Relaxed surfaces of RbScC2O6 (R-3)

Miller indices refer to the conventional cell with roughly a = 5.1 Å, c = 17.9 Å. A slab's termination, or an adsorbate's site, needn't be the most stable one. Unless it was free, the lattice is the bulk crystal's, which may come from another functional.

A (0001) slab (12 C, 36 O, 6 Rb and 6 Sc atoms), relaxed in r2SCAN:
60
Lattice="5.0992 0 0 0 8.8321 0 0 0 33.9749" pbc="T T F"
Rb 5.095 8.772 8.379
O 1.189 2.431 9.549
O 2.484 8.66 9.573
O 4.098 2.168 9.674
C 0.025 2.941 9.751
C 2.553 7.39 9.833
O 1.48 6.707 9.885
O 3.702 6.851 9.944
O 4.981 4.18 9.971
Sc 2.529 1.542 10.862
Sc 0.016 5.856 11.114
O 0.921 0.806 11.965
C 5.029 0.005 12.109
O 3.831 0.462 12.106
O 2.66 3.151 12.146
C 2.578 4.425 12.268
O 0.135 7.589 12.314
O 1.431 4.987 12.356
O 3.64 5.128 12.39
Rb 5.09 2.918 13.953
Rb 2.559 7.375 13.982
O 1.561 0.645 15.753
O 3.746 1.045 15.779
C 2.538 1.476 15.789
O 2.307 2.737 15.754
O 4.152 5.03 15.795
O 1.227 5.487 15.782
C 0.008 5.885 15.815
O 4.844 7.14 15.797
Sc 0 0 16.987
Sc 2.55 4.416 16.987
O 0.255 1.692 18.178
C 5.091 2.947 18.16
O 3.873 3.345 18.193
O 0.947 3.802 18.18
O 2.792 6.095 18.221
C 2.561 7.356 18.186
O 1.353 7.787 18.196
O 3.538 8.187 18.222
Rb 2.54 1.457 19.993
Rb 0.009 5.914 20.021
O 1.459 3.704 21.585
O 3.668 3.846 21.619
O 4.964 1.243 21.661
C 2.521 4.407 21.707
O 2.439 5.681 21.829
O 1.268 8.37 21.869
C 0.07 8.827 21.866
O 4.178 8.026 22.01
Sc 5.083 2.976 22.861
Sc 2.57 7.29 23.113
O 1.397 1.981 24.031
O 0.118 4.652 24.004
C 2.546 1.442 24.142
O 3.619 2.125 24.089
C 5.074 5.891 24.224
O 1.001 6.664 24.301
O 2.615 0.172 24.401
O 3.91 6.401 24.426
Rb 0.004 0.06 25.596

A (0001) slab (6 C, 18 O, 3 Rb and 3 Sc atoms), relaxed in r2SCAN with the first 10 atoms held:
30
Lattice="5.0992 0 0 -2.5496 4.416 0 0 0 32.1754" pbc="T T F"
O -0.972 2.108 13.975
O 1.21 2.521 13.975
C 0 2.944 14
O -0.238 4.204 13.975
Sc 2.55 1.472 15.188
C 0 0 16.376
O 3.889 0.423 16.401
O 0.972 0.836 16.401
O 2.788 3.156 16.401
Rb 0 2.944 18.2
C 0 0 8.007
O -0.062 1.268 8.002
O 1.482 3.728 8.002
O -1.42 3.836 8.002
Sc 0 2.944 9.138
C 2.55 1.472 10.422
O 2.584 0.192 10.458
O 1.424 2.082 10.458
O 3.641 2.142 10.458
Rb 0 0 11.972
O 1.609 0.602 20.215
O 3.773 1.092 20.215
C 2.55 1.472 20.23
O 2.267 2.721 20.215
Sc 0 0 21.348
O 0.183 1.674 22.645
C 0 2.944 22.605
O -1.191 3.42 22.645
O 1.008 3.738 22.645
Rb 2.55 1.472 24.214

A (10-14) slab (8 C, 24 O, 4 Rb and 4 Sc atoms), relaxed in r2SCAN:
40
Lattice="5.0992 0 0 0 8.4243 0 0 0 27.5866" pbc="T T F"
O 4.991 0.386 8.183
O 0.983 4.644 8.653
C 5.095 1.418 8.858
Rb 2.48 7.609 8.913
O 3.883 4.92 8.97
O 1.165 1.868 9.249
O 4.045 2.085 9.278
Sc 2.512 3.385 9.307
C 0.003 5.176 9.284
O 0.249 6.021 10.222
O 2.313 3.665 11.285
O 3.494 7.729 11.761
Rb 5.041 2.192 12.142
C 2.571 4.604 12.143
O 1.327 8.067 12.097
Sc 0 6.477 12.22
O 3.785 4.849 12.444
C 2.548 8.303 12.411
O 1.61 5.209 12.717
O 2.823 0.738 13.319
O 4.826 6.851 14.267
O 0.94 2.381 14.87
O 3.863 2.74 15.142
C 0.001 7.71 15.175
Sc 2.549 1.112 15.366
C 5.078 2.985 15.444
Rb 2.608 5.397 15.445
O 1.223 7.946 15.49
O 4.155 8.285 15.826
O 0.236 3.924 16.301
O 2.301 1.568 17.364
C 2.546 2.413 18.302
Sc 0.038 4.204 18.279
O 3.604 5.504 18.308
O 1.385 5.721 18.338
O 3.766 2.669 18.616
C 2.553 6.172 18.729
Rb 0.07 8.404 18.674
O 1.566 2.945 18.934
O 2.657 7.203 19.404

A (10-17) slab (20 C, 60 O, 10 Rb and 10 Sc atoms), relaxed in r2SCAN:
100
Lattice="10.1984 0 0 -2.5496 11.9362 0 0 0 27.0452" pbc="T T F"
Rb 7.661 11.676 8.131
O 6.185 9.05 8.307
O 1.024 8.956 8.456
O -1.19 9.227 8.512
O 3.984 9.156 8.69
C 0.004 9.632 8.807
C 5.154 9.633 8.824
O 5.066 4.745 8.908
O -0.06 4.732 8.953
Sc 7.612 7.898 9.313
C -0.012 5.883 9.409
C 5.071 5.886 9.383
Sc 2.517 7.895 9.393
O 5.342 10.747 9.443
O 0.133 10.757 9.412
O -1.103 6.58 9.646
O 1.12 6.449 9.743
O 3.962 6.511 9.7
O 6.191 6.514 9.662
Rb 2.541 3.87 10.109
Rb 7.598 3.88 10.094
O 0.992 0.924 10.48
O 6.056 0.902 10.54
O 9.008 1.288 10.636
O 3.886 1.33 10.763
C 0.014 1.615 10.958
C 5.111 1.635 10.993
O 7.428 8.757 11.115
O 2.354 8.696 11.221
Sc 0.051 11.738 11.245
Sc 5.09 11.747 11.248
O 5.387 2.712 11.633
O 0.243 2.642 11.671
C 2.611 9.873 11.708
C 7.701 9.905 11.666
O -1.28 10.207 11.884
O 3.824 10.201 11.917
O 1.647 10.634 12.037
O 6.747 10.665 12.027
Rb -0.07 7.531 12.396
Rb 5.052 7.535 12.395
O 3.513 4.713 12.762
O 8.631 4.709 12.755
O 1.337 5.067 13.018
O 6.448 5.055 12.951
O 2.294 0.651 13.133
O 7.417 0.674 13.134
C 7.653 5.391 13.229
C 2.551 5.406 13.255
Sc 0.001 3.557 13.541
Sc 5.098 3.567 13.504
C 2.548 1.719 13.791
C 7.645 1.734 13.816
O 2.805 6.474 13.912
O 7.88 6.45 13.911
O 3.763 2.058 14.027
O 8.85 2.069 14.094
O 1.586 2.412 14.283
O 6.667 2.416 14.291
Rb 2.619 11.53 14.649
Rb 7.696 11.526 14.651
O 0.903 8.427 15.009
O 6.001 8.396 15.018
O -1.274 8.86 15.129
O 3.83 8.854 15.161
C -0.061 9.188 15.337
O -0.288 4.413 15.412
O 4.856 4.482 15.374
C 5.047 9.156 15.38
Sc 2.499 7.323 15.8
Sc 7.658 7.314 15.797
O 0.196 10.365 15.824
O 5.32 10.304 15.93
C -0.012 5.49 16.052
C 5.086 5.51 16.087
O 1.213 5.794 16.282
O 6.29 5.836 16.409
O -0.957 6.222 16.505
O 4.107 6.201 16.565
Rb 2.558 3.255 16.936
Rb 7.7 3.245 16.951
O 1.137 0.614 17.345
O 3.979 0.676 17.302
O 6.202 0.545 17.4
O 9.107 0.61 17.384
C 5.111 1.241 17.636
O 2.417 8.304 17.633
O 7.406 8.314 17.602
C 0.028 1.238 17.662
Sc 0.032 11.166 17.652
Sc 5.136 11.163 17.732
O 0.033 2.38 18.138
O 5.16 2.392 18.092
C 2.545 9.429 18.239
C 7.594 9.428 18.222
O -1.434 9.905 18.355
O 3.74 9.834 18.534
O 1.525 10.104 18.589
O 6.563 10.01 18.739
Rb 5.087 7.385 18.914

A (01-12) slab (6 C, 18 O, 3 Rb and 3 Sc atoms), relaxed in r2SCAN:
30
Lattice="5.0992 0 0 0 6.7058 0 0 0 29.8091" pbc="T T F"
O 1.018 6.341 9.626
O 4.059 0.576 9.686
C 4.846 6.266 9.773
O 4.266 5.157 10.099
Rb 0.091 2.771 10.947
Sc 2.629 6.227 10.955
O 2.236 4.433 11.906
O 1.125 0.399 12.251
O 3.999 0.194 12.45
C 0.09 6.684 12.886
C 2.546 3.896 13.037
O 3.775 3.723 13.349
O 1.613 3.476 13.808
O 0.246 6.099 14.019
Rb 2.55 0.889 14.905
Sc 0 4.242 14.905
O 4.853 2.386 15.79
O 3.486 5.008 16.002
O 1.324 4.762 16.46
C 2.553 4.588 16.772
C 5.009 1.801 16.923
O 1.1 1.585 17.359
O 3.974 1.38 17.558
O 2.863 4.052 17.903
Sc 2.47 2.258 18.854
Rb 5.009 5.714 18.862
O 0.833 3.328 19.71
C 0.253 2.219 20.036
O 1.04 1.203 20.123
O 4.081 2.144 20.183
